Relaxed structures from a DFT study of interstitial O in amorphous In-Ga-Zn oxide (In:Ga:Zn = 1:4:1)

They can include metastable forms and reference structures, such as a clean host or a free molecule. Learned potentials proposed many of the starting structures, and made any amorphous part.

A periodic cell (Ga48In12O103Zn12), relaxed in r2SCAN:
175
Lattice="12.8658 0 0 0 12.8658 0 0 0 12.8658" pbc="T T T"
O 7.89 11.59 0.044
O 9.318 12.046 0.01
O 10.398 1.843 0.15
Ga 9.719 6.688 0.365
O 7.442 1.912 0.476
O 12.69 3.625 0.462
In 6.514 7.031 0.522
O 1.686 6.837 0.602
Ga 8.945 0.882 0.717
Zn 7.916 9.747 0.703
O 4.222 0.463 0.785
Ga 7.969 3.881 0.757
Zn 4.651 4.468 0.783
O 11.493 7.015 0.799
Ga 4.11 11.265 0.764
O 9.627 4.812 0.87
O 0.192 9.264 0.902
O 2.245 11.639 1.087
Zn 12.162 5.285 1.226
Ga 5.728 1.532 1.282
In 2.056 0.885 1.447
Ga 11.682 2.367 1.367
O 6.323 8.893 1.426
O 6.675 5.152 1.497
O 12.823 0.996 1.818
O 3.102 4.505 1.956
Ga 1.965 5.908 2.147
O 9.236 9.969 2.082
O 9.12 6.953 2.218
O 5.349 3.039 2.278
O 9.325 0.429 2.473
O 4.378 10.708 2.546
Ga 12.529 9.576 2.572
O 11.772 11.324 2.586
Ga 9.925 11.553 2.639
O 6.397 0.503 2.732
O 8.159 3.365 2.661
O 0.38 5.329 2.814
O 11.026 3.135 2.886
Ga 5.6 9.371 3.013
O 2.451 2.088 3.074
In 9.524 4.988 3.067
O 2.905 7.203 3.131
Ga 9.595 8.442 3.091
Zn 2.521 10.886 3.063
Ga 12.785 12.698 3.25
Ga 3.8 3.363 3.313
Ga 6.533 4.288 3.324
O 1.21 9.647 3.549
O 1.693 12.558 3.646
O 11.283 8.788 3.668
In 8.077 1.542 3.863
O 5.664 7.728 3.885
O 4.848 4.809 4.074
Ga 4.286 6.501 4.133
O 6.478 10.649 4.097
Ga 5.703 12.338 4.08
O 7.629 5.543 4.305
Ga 11.314 2.272 4.487
Ga 2.019 8.227 4.486
O 8.368 8.635 4.498
O 9.482 11.447 4.479
O 11.787 0.455 4.638
Ga 2.796 0.96 4.579
O 10.659 5.665 4.6
O 4.254 2.138 4.752
O 0.42 7.431 4.812
O 6.904 3.078 4.938
In 12.78 5.398 4.865
Ga 7.245 7.223 5.019
Ga 8.05 10.39 4.993
O 4.048 12.335 4.957
O 9.646 2.083 5.223
O 3.342 9.364 5.201
O 6.812 0.407 5.36
O 12.523 3.276 5.376
Ga 12.037 8.723 5.462
Ga 10.921 11.906 5.593
O 3.388 6.888 5.706
Ga 5.732 1.957 5.801
O 12.16 10.598 5.767
O 1.781 4.824 5.912
Zn 7.715 4.457 6.091
Ga 3.515 10.984 6.138
O 1.94 1.516 6.187
Ga 1.151 3.197 6.438
Ga 10.219 6.029 6.392
O 6.128 7.587 6.479
O 10.667 8.062 6.509
Ga 4.432 8.321 6.528
O 8.475 6.761 6.564
O 1.796 11.527 6.607
O 8.079 10.62 6.79
O 11.987 5.769 6.936
O 9.426 4.34 6.997
O 0.492 8.65 6.988
Zn 8.027 12.694 7.033
Ga 9.747 2.536 7.051
O 4.829 10.108 7.083
O 10.206 12.579 7.106
Ga 2.704 5.936 7.228
Zn 9.114 8.836 7.213
Ga 0.511 10.409 7.437
Ga 1.941 0.285 7.549
O 5.187 2.227 7.5
O 6.475 5 7.485
O 8.282 1.657 7.706
Ga 7.147 6.744 7.914
Ga 12.7 7.173 7.87
O 11.271 2.035 7.966
O 3.529 4.457 8.047
O 3.796 7.517 8.079
O 6.449 12.515 8.239
O 3.575 12.556 8.24
O 0.969 3.293 8.29
Ga 11.479 0.022 8.413
Ga 5.331 3.931 8.386
In 6.451 10.42 8.36
O 1.413 6.427 8.536
O 7.657 8.63 8.499
O 12.036 10.97 8.57
O 0.526 0.39 8.672
Ga 5.091 0.856 8.841
O 1.892 10.023 8.933
Ga 12.125 3.275 9.013
Ga 2.567 3.474 9.274
O 11.667 7.717 9.314
Ga 2.956 8.531 9.332
Ga 7.998 1.584 9.514
O 11.124 4.695 9.571
O 7.811 6.362 9.606
Ga 3.127 11.317 9.573
O 3.5 1.966 9.662
O 6.362 2.417 9.729
O 4.294 9.894 9.841
O 5.152 4.691 10.126
O 10.984 0.174 10.196
O 9.23 2.778 10.179
In 8.944 4.798 10.283
In 11.918 9.71 10.258
Ga 11.502 6.275 10.443
Zn 1.629 6.121 10.491
O 6.884 10.339 10.46
O 5.19 0.057 10.593
O 8.165 0.117 10.603
In 8.204 8.349 10.561
O 9.844 9.808 10.631
O 12.539 2.38 10.68
O 3.115 7.341 10.744
In 0.428 0.244 10.795
Zn 4.888 6.429 10.796
O 2.018 4.206 10.873
Zn 9.695 11.706 10.856
O 2.419 12.163 11.038
Zn 10.615 1.874 11.106
Ga 6.03 3.48 11.2
O 9.899 6.398 11.333
O 6.024 7.958 11.35
O 0.636 8.736 11.277
Ga 6.709 12.031 11.257
Ga 5.213 9.625 11.44
In 3.705 1.141 11.591
O 0.033 6.064 11.558
O 12.613 11.36 11.586
Ga 0.841 3.255 11.883
O 7.502 4.359 11.87
O 1.71 1.614 12.322
In 1.396 10.409 12.418
O 4.925 2.783 12.491
O 5.569 11.106 12.537
O 3.506 9.593 12.621
O 8.356 7.959 12.7
Ga 0.15 7.646 12.754
Zn 3.253 7.66 12.763
O 4.634 6.247 12.857

A periodic cell (Ga48In12O103Zn12), relaxed in HSE06:
175
Lattice="12.8658 0 0 0 12.8658 0 0 0 12.8658" pbc="T T T"
O 7.894 11.568 0.013
O 9.265 12.06 0.005
O 10.416 1.816 0.158
O 12.687 3.62 0.446
Ga 9.726 6.68 0.372
O 7.45 1.922 0.499
In 6.513 7.037 0.512
O 1.68 6.859 0.632
Ga 8.95 0.893 0.734
Zn 7.936 9.732 0.706
Ga 4.109 11.255 0.748
O 4.239 0.46 0.77
Ga 7.954 3.891 0.767
Zn 4.647 4.474 0.784
O 11.5 7.003 0.8
O 9.605 4.814 0.891
O 0.173 9.277 0.906
O 2.25 11.649 1.072
Zn 12.194 5.284 1.23
Ga 5.729 1.535 1.286
In 2.068 0.882 1.428
Ga 11.695 2.362 1.365
O 6.348 8.877 1.438
O 6.67 5.168 1.495
O 12.846 1.002 1.817
O 3.1 4.501 1.959
O 9.246 9.978 2.089
Ga 1.975 5.908 2.158
O 9.138 6.968 2.219
O 5.357 3.046 2.275
O 9.304 0.423 2.485
O 4.367 10.673 2.52
Ga 12.524 9.587 2.578
O 11.773 11.335 2.594
O 6.393 0.524 2.748
O 8.153 3.384 2.676
Ga 9.928 11.558 2.655
O 0.395 5.327 2.827
O 11.025 3.117 2.879
O 2.491 2.058 3.049
Ga 5.607 9.374 3.007
Zn 2.514 10.89 3.037
In 9.51 5.007 3.065
Ga 9.598 8.453 3.1
O 2.906 7.191 3.153
Ga 12.793 12.709 3.246
Ga 3.811 3.356 3.304
Ga 6.53 4.302 3.325
O 1.216 9.64 3.531
O 1.694 12.553 3.648
O 11.286 8.795 3.675
In 8.072 1.565 3.866
O 5.653 7.747 3.905
O 4.845 4.814 4.056
O 6.481 10.665 4.082
Ga 5.718 12.356 4.096
Ga 4.291 6.505 4.151
O 7.618 5.561 4.302
Ga 11.307 2.271 4.482
Ga 2.01 8.23 4.475
O 8.358 8.643 4.495
O 9.492 11.436 4.486
O 11.787 0.455 4.628
Ga 2.803 0.951 4.569
O 10.66 5.652 4.586
O 4.249 2.142 4.759
O 0.421 7.435 4.826
O 6.899 3.09 4.94
In 12.779 5.401 4.868
O 4.052 12.322 4.946
Ga 7.237 7.234 5.026
Ga 8.047 10.397 4.985
O 9.644 2.069 5.223
O 3.327 9.339 5.223
O 6.814 0.43 5.363
O 12.519 3.274 5.366
Ga 12.034 8.723 5.475
Ga 10.933 11.906 5.589
O 3.406 6.862 5.725
Ga 5.728 1.975 5.802
O 12.164 10.595 5.777
O 1.768 4.814 5.916
Zn 7.707 4.473 6.092
Ga 3.515 10.967 6.124
O 1.933 1.506 6.169
Ga 1.14 3.186 6.427
Ga 10.215 6.028 6.373
O 6.127 7.582 6.494
O 10.654 8.061 6.498
Ga 4.427 8.307 6.541
O 8.474 6.758 6.555
O 1.805 11.508 6.616
O 8.069 10.621 6.78
O 11.976 5.779 6.919
Ga 9.75 2.538 7.048
O 9.43 4.335 6.967
O 0.468 8.646 7.008
Zn 8.02 12.704 7.041
O 4.824 10.101 7.081
O 10.218 12.568 7.102
Ga 2.693 5.923 7.227
Zn 9.11 8.842 7.21
Ga 0.509 10.402 7.449
Ga 1.932 0.276 7.528
O 5.203 2.24 7.506
O 6.487 5.007 7.507
O 8.305 1.652 7.729
Ga 7.169 6.744 7.92
Ga 12.691 7.161 7.876
O 11.266 2.034 7.97
O 3.531 4.46 8.056
O 3.763 7.527 8.083
O 6.431 12.507 8.224
O 3.558 12.578 8.249
O 0.974 3.26 8.279
In 6.45 10.423 8.337
Ga 11.472 0.012 8.413
Ga 5.331 3.941 8.391
O 1.395 6.393 8.525
O 7.653 8.635 8.495
O 12.037 10.959 8.584
O 0.518 0.373 8.652
Ga 5.092 0.86 8.841
O 1.887 10.031 8.94
Ga 12.137 3.256 9.016
Ga 2.565 3.464 9.265
O 11.674 7.7 9.329
Ga 2.957 8.551 9.339
Ga 8.009 1.598 9.531
O 11.15 4.677 9.584
O 7.868 6.379 9.602
Ga 3.115 11.332 9.569
O 3.525 1.984 9.674
O 6.371 2.418 9.736
O 4.276 9.908 9.841
O 5.171 4.702 10.126
O 10.983 0.169 10.191
O 9.232 2.789 10.209
In 8.951 4.802 10.317
In 11.906 9.704 10.261
O 6.867 10.336 10.431
Zn 1.627 6.115 10.476
Ga 11.515 6.256 10.454
O 5.192 0.065 10.591
O 8.153 0.107 10.583
In 8.188 8.369 10.553
O 9.84 9.805 10.63
O 12.558 2.35 10.679
O 3.102 7.349 10.74
In 0.432 0.23 10.767
Zn 4.869 6.433 10.805
O 2 4.197 10.854
Zn 9.692 11.709 10.859
O 2.412 12.188 11.025
Zn 10.625 1.867 11.11
Ga 6.03 3.481 11.197
Ga 6.702 12.02 11.239
O 6.018 7.967 11.348
O 0.611 8.754 11.294
O 9.928 6.352 11.361
Ga 5.2 9.626 11.424
In 3.718 1.147 11.588
O 0.05 6.082 11.566
O 12.619 11.367 11.575
Ga 0.851 3.235 11.882
O 7.497 4.354 11.875
O 1.741 1.623 12.329
In 1.374 10.414 12.429
O 4.931 2.79 12.489
O 5.558 11.095 12.515
O 3.483 9.602 12.608
O 8.355 7.938 12.681
Ga 0.147 7.654 12.763
Zn 3.239 7.664 12.757
O 4.636 6.262 12.862

A periodic cell (Ga48In12O103Zn12, charge -1, net moment 1 μB), relaxed in r2SCAN:
175
Lattice="12.8658 0 0 0 12.8658 0 0 0 12.8658" pbc="T T T"
O 4.663 6.269 0.007
O 10.178 1.909 0.14
O 7.75 11.856 0.201
O 9.969 12.001 0.27
O 12.602 3.575 0.447
Ga 9.707 6.707 0.361
O 7.394 1.903 0.482
In 6.553 7.057 0.545
Ga 8.808 0.648 0.611
O 1.695 6.811 0.581
Ga 8.017 3.807 0.742
Zn 7.854 9.938 0.688
O 4.186 0.475 0.798
Zn 4.67 4.48 0.781
O 11.49 6.983 0.802
Ga 4.058 11.265 0.769
O 9.642 4.822 0.874
O 0.203 9.223 0.915
O 2.203 11.647 1.087
Ga 5.71 1.53 1.286
Ga 11.53 2.315 1.322
Zn 12.086 5.219 1.253
In 2.014 0.906 1.441
O 6.325 8.936 1.407
O 6.698 5.142 1.468
O 12.761 1 1.781
O 3.103 4.512 1.949
Ga 1.95 5.901 2.139
O 9.191 9.96 2.064
O 9.095 6.959 2.211
O 5.336 3.05 2.272
O 9.284 0.464 2.438
Ga 9.965 11.59 2.365
O 4.34 10.695 2.545
Ga 12.535 9.56 2.58
O 11.803 11.3 2.587
O 8.156 3.375 2.663
O 6.349 0.523 2.759
O 0.365 5.325 2.803
O 11.016 3.149 2.874
Ga 5.595 9.388 2.999
O 2.435 2.102 3.075
In 9.504 5.003 3.063
O 2.891 7.197 3.133
Ga 9.577 8.463 3.064
Zn 2.494 10.903 3.073
Ga 12.764 12.711 3.222
Ga 3.795 3.369 3.309
Ga 6.534 4.292 3.298
O 1.213 9.639 3.567
O 1.676 12.583 3.63
O 11.278 8.754 3.65
In 8.086 1.53 3.829
O 5.659 7.74 3.868
O 4.85 4.816 4.064
Ga 4.285 6.507 4.123
O 6.468 10.658 4.088
Ga 5.695 12.346 4.102
O 7.615 5.555 4.303
O 9.516 11.451 4.358
Ga 11.301 2.28 4.47
Ga 2.022 8.221 4.5
O 8.369 8.646 4.492
O 11.797 0.472 4.626
Ga 2.783 0.971 4.579
O 10.65 5.657 4.599
O 4.242 2.15 4.76
O 0.419 7.424 4.812
O 6.904 3.076 4.925
In 12.774 5.393 4.856
Ga 8.093 10.434 4.917
Ga 7.244 7.241 5.01
O 4.03 12.337 4.961
O 9.639 2.088 5.221
O 3.339 9.363 5.23
O 6.805 0.408 5.376
O 12.521 3.277 5.364
Ga 12.027 8.721 5.447
Ga 10.902 11.9 5.518
O 3.394 6.885 5.704
O 12.155 10.595 5.75
Ga 5.734 1.965 5.797
O 1.778 4.818 5.92
Zn 7.706 4.457 6.078
O 1.938 1.518 6.197
Ga 3.526 10.989 6.157
Ga 1.132 3.195 6.447
Ga 10.214 6.031 6.389
O 6.132 7.595 6.477
O 10.666 8.063 6.508
Ga 4.439 8.331 6.533
O 8.475 6.774 6.56
O 1.804 11.53 6.62
O 8.078 10.622 6.735
O 11.985 5.77 6.924
O 9.414 4.339 6.992
O 0.493 8.651 6.979
Zn 8.05 12.679 7.016
Ga 9.742 2.531 7.052
O 4.851 10.12 7.095
O 10.221 12.553 7.068
Ga 2.705 5.933 7.227
Zn 9.097 8.862 7.166
Ga 0.5 10.414 7.412
O 5.205 2.233 7.508
O 6.47 5.012 7.476
Ga 1.956 0.289 7.564
O 8.302 1.623 7.72
O 11.278 2.019 7.945
Ga 7.154 6.756 7.913
Ga 12.7 7.172 7.859
O 3.525 4.462 8.068
O 3.802 7.516 8.075
O 3.599 12.559 8.249
O 0.956 3.287 8.3
O 6.506 12.524 8.293
Ga 5.332 3.941 8.384
In 6.472 10.438 8.394
Ga 11.462 12.859 8.409
O 1.414 6.433 8.532
O 7.667 8.658 8.507
O 12.037 10.955 8.562
O 0.527 0.377 8.67
Ga 5.135 0.87 8.877
O 1.901 10.013 8.937
Ga 12.1 3.252 9.023
Ga 2.556 3.463 9.284
O 11.664 7.707 9.303
Ga 2.967 8.523 9.337
Ga 8.04 1.533 9.538
O 11.123 4.705 9.546
O 7.825 6.374 9.597
Ga 3.13 11.312 9.573
O 3.513 1.967 9.665
O 6.399 2.381 9.739
O 4.313 9.894 9.833
O 9.277 2.78 10.101
O 5.193 4.678 10.13
O 11.013 0.158 10.209
In 11.921 9.689 10.243
In 8.945 4.789 10.266
Ga 11.496 6.27 10.44
Zn 1.628 6.114 10.491
O 6.911 10.367 10.523
O 5.238 0.082 10.634
In 8.228 8.369 10.575
O 8.263 0.146 10.738
O 12.511 2.374 10.683
O 3.128 7.319 10.737
O 9.872 9.808 10.678
In 0.42 0.239 10.79
Zn 4.915 6.416 10.812
O 1.998 4.194 10.881
O 2.428 12.174 11.03
Zn 10.576 1.842 11.137
Ga 6.053 3.444 11.207
Zn 9.84 11.692 11.151
O 9.891 6.4 11.329
O 6.03 7.962 11.341
O 0.62 8.701 11.281
Ga 5.223 9.627 11.436
Ga 6.756 12.062 11.356
O 0.027 6.037 11.55
In 3.702 1.137 11.598
O 12.628 11.333 11.563
Ga 0.8 3.255 11.89
O 7.541 4.311 11.856
O 1.692 1.615 12.311
In 1.38 10.376 12.426
O 4.895 2.802 12.478
O 5.486 11.105 12.527
O 3.459 9.58 12.618
O 8.362 8.009 12.707
Ga 0.143 7.607 12.761
Zn 3.261 7.65 12.76

A periodic cell (Ga48In12O103Zn12, charge -1, net moment 1 μB), relaxed in HSE06:
175
Lattice="12.8658 0 0 0 12.8658 0 0 0 12.8658" pbc="T T T"
O 4.668 6.291 0.013
O 10.2 1.861 0.143
O 7.778 11.88 0.172
O 9.976 11.977 0.265
O 12.594 3.569 0.427
Ga 9.713 6.696 0.367
O 7.403 1.914 0.504
In 6.555 7.068 0.536
Ga 8.806 0.642 0.623
O 1.691 6.838 0.612
Zn 7.844 9.969 0.703
O 4.204 0.473 0.782
Ga 7.995 3.819 0.752
Zn 4.669 4.491 0.783
O 11.495 6.965 0.806
Ga 4.06 11.253 0.751
O 9.617 4.82 0.892
O 0.177 9.234 0.922
O 2.209 11.658 1.075
Ga 5.714 1.533 1.288
Ga 11.541 2.307 1.316
Zn 12.114 5.212 1.262
In 2.025 0.902 1.423
O 6.348 8.927 1.425
O 6.691 5.159 1.47
O 12.782 1.002 1.778
O 3.102 4.51 1.951
Ga 1.959 5.902 2.149
O 9.184 9.969 2.078
O 9.112 6.968 2.215
O 5.343 3.054 2.269
O 9.258 0.444 2.447
Ga 9.957 11.586 2.412
O 4.329 10.662 2.52
Ga 12.526 9.569 2.59
O 11.798 11.311 2.596
O 8.149 3.393 2.678
O 6.346 0.542 2.773
O 0.382 5.32 2.818
O 11.015 3.129 2.863
O 2.472 2.073 3.05
Ga 5.597 9.39 3
Zn 2.488 10.907 3.049
In 9.489 5.018 3.061
Ga 9.572 8.469 3.072
O 2.889 7.185 3.157
Ga 12.771 12.72 3.216
Ga 3.804 3.362 3.298
Ga 6.529 4.305 3.301
O 1.217 9.635 3.55
O 1.674 12.577 3.635
O 11.272 8.765 3.657
In 8.079 1.552 3.826
O 5.645 7.756 3.89
O 4.845 4.819 4.049
Ga 4.286 6.508 4.143
O 6.469 10.673 4.078
Ga 5.707 12.362 4.115
O 7.602 5.57 4.303
O 9.522 11.438 4.375
Ga 11.295 2.278 4.463
Ga 2.011 8.225 4.492
O 8.355 8.651 4.492
O 11.794 0.471 4.614
Ga 2.789 0.962 4.568
O 10.651 5.646 4.584
O 4.237 2.149 4.763
O 0.415 7.429 4.821
O 6.898 3.086 4.927
In 12.771 5.396 4.86
Ga 8.085 10.435 4.919
Ga 7.234 7.249 5.02
O 4.033 12.324 4.95
O 9.638 2.073 5.215
O 3.326 9.338 5.248
O 6.806 0.428 5.376
O 12.514 3.275 5.355
Ga 12.02 8.719 5.46
Ga 10.915 11.899 5.519
O 3.408 6.862 5.725
Ga 5.729 1.979 5.797
O 12.158 10.591 5.759
O 1.762 4.808 5.924
Zn 7.697 4.47 6.08
Ga 3.527 10.972 6.143
O 1.931 1.507 6.178
Ga 1.122 3.182 6.435
Ga 10.209 6.031 6.37
O 6.129 7.588 6.493
O 10.649 8.065 6.498
Ga 4.433 8.316 6.547
O 8.472 6.772 6.556
O 1.814 11.509 6.627
O 8.069 10.625 6.731
O 11.973 5.782 6.907
Ga 9.746 2.534 7.043
O 9.419 4.335 6.959
O 0.472 8.644 6.995
Zn 8.041 12.69 7.023
O 4.847 10.113 7.092
O 10.232 12.544 7.066
Ga 2.693 5.919 7.227
Zn 9.089 8.866 7.173
Ga 0.5 10.403 7.424
Ga 1.947 0.278 7.541
O 5.218 2.242 7.511
O 6.482 5.016 7.499
O 8.322 1.624 7.734
O 11.27 2.02 7.949
Ga 7.171 6.754 7.921
Ga 12.693 7.159 7.866
O 3.528 4.463 8.073
O 3.771 7.527 8.082
O 0.962 3.254 8.288
O 6.48 12.519 8.273
O 3.582 12.58 8.258
Ga 5.333 3.946 8.392
In 6.47 10.444 8.376
Ga 11.458 12.848 8.408
O 1.397 6.396 8.522
O 7.657 8.664 8.51
O 0.52 0.359 8.648
O 12.039 10.942 8.572
Ga 5.132 0.875 8.877
O 1.897 10.019 8.947
Ga 12.112 3.235 9.025
Ga 2.555 3.455 9.274
O 11.675 7.692 9.317
Ga 2.973 8.545 9.346
Ga 8.046 1.56 9.544
O 11.151 4.689 9.557
O 7.876 6.391 9.595
Ga 3.116 11.327 9.57
O 3.542 1.989 9.676
O 6.405 2.397 9.736
O 4.299 9.913 9.832
O 9.277 2.797 10.128
O 5.205 4.696 10.129
O 11.013 0.149 10.201
In 11.912 9.684 10.248
In 8.953 4.797 10.301
Ga 11.512 6.253 10.449
Zn 1.627 6.11 10.478
O 6.903 10.378 10.501
O 5.25 0.1 10.64
In 8.214 8.384 10.573
O 8.254 0.144 10.702
O 12.53 2.343 10.68
O 3.115 7.331 10.736
O 9.865 9.803 10.666
In 0.426 0.225 10.761
Zn 4.898 6.426 10.822
O 1.98 4.184 10.861
O 2.427 12.211 11.012
Zn 10.583 1.833 11.134
Zn 9.81 11.694 11.123
Ga 6.049 3.454 11.201
O 6.025 7.977 11.334
O 0.592 8.716 11.301
O 9.922 6.359 11.353
Ga 5.225 9.639 11.413
Ga 6.757 12.066 11.353
In 3.715 1.147 11.596
O 0.044 6.052 11.559
O 12.645 11.34 11.55
Ga 0.808 3.236 11.886
O 7.533 4.311 11.861
O 1.721 1.628 12.321
In 1.357 10.376 12.444
O 4.901 2.815 12.475
O 5.492 11.088 12.519
O 3.432 9.598 12.605
O 8.36 7.982 12.691
Ga 0.139 7.611 12.772
Zn 3.25 7.663 12.756

A periodic cell (Ga48In12O103Zn12, charge -2), relaxed in r2SCAN:
175
Lattice="12.8658 0 0 0 12.8658 0 0 0 12.8658" pbc="T T T"
O 4.713 6.317 0.041
O 10.155 2.007 0.111
Ga 9.737 6.65 0.334
O 10.065 12.122 0.277
O 7.407 12.282 0.295
O 7.414 2.024 0.505
O 12.624 3.547 0.46
Ga 8.815 0.684 0.56
O 1.716 6.799 0.586
In 6.615 7.095 0.588
Ga 4.002 11.194 0.733
O 4.215 0.443 0.79
Ga 8.033 3.828 0.759
Zn 4.729 4.491 0.786
O 11.513 6.903 0.822
O 9.659 4.816 0.92
O 0.134 9.178 0.917
Zn 7.44 10.491 0.951
O 2.165 11.661 1.087
Ga 5.775 1.473 1.282
Ga 11.513 2.288 1.313
Zn 12.063 5.141 1.335
In 2.018 0.908 1.435
O 6.701 5.145 1.492
O 6.381 8.966 1.502
O 12.763 0.991 1.782
O 3.141 4.503 1.935
O 9.046 10.094 2.009
Ga 1.969 5.876 2.131
Ga 10.032 11.657 2.123
O 9.078 6.995 2.196
O 5.361 3.014 2.268
O 9.333 0.529 2.415
O 4.288 10.641 2.523
Ga 12.505 9.539 2.586
O 11.809 11.289 2.597
O 8.183 3.403 2.712
O 6.373 0.531 2.811
O 0.409 5.277 2.827
O 11.06 3.166 2.865
Ga 9.474 8.569 2.961
O 2.448 2.091 3.075
In 9.478 5.064 3.085
Ga 5.532 9.37 3.057
Zn 2.462 10.91 3.058
O 2.88 7.175 3.153
Ga 12.76 12.708 3.225
Ga 3.823 3.34 3.287
Ga 6.543 4.272 3.308
O 11.188 8.777 3.612
O 1.196 9.631 3.555
O 1.669 12.58 3.65
In 8.128 1.526 3.825
O 5.631 7.72 3.896
O 4.851 4.79 4.072
Ga 4.271 6.474 4.139
O 6.426 10.665 4.112
Ga 5.707 12.373 4.153
O 7.601 5.571 4.318
O 9.475 11.506 4.353
Ga 11.315 2.286 4.457
Ga 2 8.221 4.498
O 8.335 8.678 4.46
O 11.809 0.478 4.636
Ga 2.792 0.96 4.579
O 10.661 5.648 4.612
O 0.372 7.436 4.749
O 4.261 2.128 4.761
O 6.92 3.078 4.944
In 12.783 5.386 4.86
Ga 8.086 10.468 4.901
Ga 7.247 7.26 5.014
O 4.026 12.327 4.967
O 9.662 2.102 5.228
O 3.333 9.349 5.229
O 6.818 0.416 5.413
O 12.534 3.273 5.371
Ga 11.98 8.721 5.402
Ga 10.871 11.902 5.485
O 3.396 6.875 5.72
O 12.131 10.589 5.724
Ga 5.75 1.974 5.814
O 1.79 4.816 5.933
Zn 7.716 4.465 6.083
O 1.953 1.508 6.196
Ga 3.525 10.977 6.159
Ga 1.15 3.184 6.44
Ga 10.224 6.041 6.395
O 6.143 7.604 6.49
O 10.667 8.075 6.518
Ga 4.446 8.326 6.537
O 8.485 6.794 6.553
O 1.799 11.515 6.611
O 8.065 10.617 6.733
O 12.005 5.783 6.905
O 0.514 8.643 6.928
O 9.425 4.353 7
Zn 8.074 12.686 7.017
Ga 9.759 2.542 7.057
O 4.86 10.118 7.087
O 10.217 12.531 7.066
Ga 2.724 5.927 7.24
Zn 9.091 8.88 7.165
Ga 0.481 10.402 7.373
O 5.217 2.245 7.523
O 6.484 5.026 7.485
Ga 1.955 0.273 7.558
O 8.313 1.636 7.717
Ga 12.728 7.178 7.835
O 11.294 1.992 7.929
Ga 7.178 6.768 7.922
O 3.548 4.464 8.083
O 3.815 7.516 8.082
O 3.597 12.544 8.243
O 0.989 3.253 8.293
O 6.508 12.542 8.289
Ga 5.359 3.948 8.402
In 6.492 10.46 8.383
Ga 11.458 12.828 8.406
O 1.433 6.438 8.534
O 7.67 8.671 8.526
O 12.029 10.923 8.537
O 0.527 0.349 8.66
Ga 5.135 0.87 8.891
O 1.891 9.995 8.945
Ga 12.132 3.204 9.015
Ga 2.581 3.442 9.28
O 11.69 7.675 9.281
Ga 2.968 8.514 9.344
Ga 8.062 1.518 9.538
O 11.177 4.674 9.484
O 7.904 6.38 9.575
Ga 3.11 11.309 9.581
O 3.538 1.95 9.662
O 6.418 2.362 9.76
O 4.307 9.895 9.815
O 9.306 2.772 10.075
O 5.234 4.679 10.142
O 11.042 0.141 10.21
In 11.93 9.649 10.217
In 8.985 4.778 10.262
Ga 11.571 6.214 10.401
Zn 1.677 6.094 10.494
O 6.931 10.423 10.522
O 5.22 0.058 10.647
In 8.261 8.365 10.596
O 8.298 0.136 10.729
O 12.538 2.357 10.683
O 3.158 7.31 10.743
O 9.894 9.797 10.673
In 0.426 0.225 10.788
Zn 4.952 6.409 10.841
O 2.035 4.171 10.876
O 2.428 12.201 11.022
Zn 10.585 1.815 11.132
Ga 6.099 3.442 11.226
O 10.002 6.303 11.319
O 6.063 7.959 11.295
O 0.587 8.643 11.29
Ga 5.311 9.62 11.335
Zn 9.93 11.66 11.274
Ga 6.751 12.128 11.391
O 0.079 5.97 11.539
O 12.636 11.296 11.516
In 3.713 1.152 11.616
Ga 0.808 3.266 11.891
O 7.572 4.346 11.854
O 1.708 1.626 12.319
O 4.897 2.82 12.463
In 1.318 10.333 12.457
O 8.383 7.813 12.638
O 3.326 9.582 12.639
O 5.473 10.958 12.553
Ga 0.141 7.54 12.767
Zn 3.28 7.66 12.768
